Relaxed crystal structures

Th2Al (I4/mcm), relaxed in r2SCAN:
{"group": "I4/mcm", "cell": {"a": 7.772, "c": 5.607}, "sites": [["Th", "8h", 0.1586, 0.6586, 0], ["Al", "4a", 0, 0, 0.25]]}

Th2CoAl3 (R-3m), relaxed in r2SCAN:
{"group": "R-3m", "cell": {"a": 5.528, "c": 13.694}, "sites": [["Th", "6c", 0, 0, 0.3718], ["Co", "3a", 0, 0, 0], ["Al", "9d", 0.5, 0, 0.5]]}

ThCoAl (C2/m), relaxed in r2SCAN:
{"group": "C2/m", "cell": {"a": 11.118, "b": 4.353, "c": 4.935, "beta": 101.2}, "sites": [["Th", "4i", 0.1291, 0, 0.8135], ["Co", "4i", 0.1985, 0, 0.3458], ["Al", "4i", 0.4068, 0, 0.6824]]}

ThCoAl (C2/m), relaxed in PBEsol:
{"group": "C2/m", "cell": {"a": 11.008, "b": 4.303, "c": 4.905, "beta": 101.06}, "sites": [["Th", "4i", 0.1284, 0, 0.8118], ["Co", "4i", 0.2016, 0, 0.3458], ["Al", "4i", 0.4077, 0, 0.6874]]}

Th2TcAl3 (R-3m), relaxed in r2SCAN:
{"group": "R-3m", "cell": {"a": 5.549, "c": 13.767}, "sites": [["Th", "6c", 0, 0, 0.371], ["Tc", "3a", 0, 0, 0], ["Al", "9d", 0.5, 0, 0.5]]}

ThTc2Al3 (P6/mmm), relaxed in PBE:
{"group": "P6/mmm", "cell": {"a": 5.411, "c": 4.27}, "sites": [["Th", "1a", 0, 0, 0], ["Tc", "2c", "1/3", "2/3", 0], ["Al", "3g", 0.5, 0, 0.5]]}

ThPaAl4 (F-43m), relaxed in r2SCAN:
{"group": "F-43m", "cell": {"a": 7.892}, "sites": [["Th", "4a", 0, 0, 0], ["Pa", "4c", 0.25, 0.25, 0.25], ["Al", "16e", 0.6245, 0.6245, 0.6245]]}
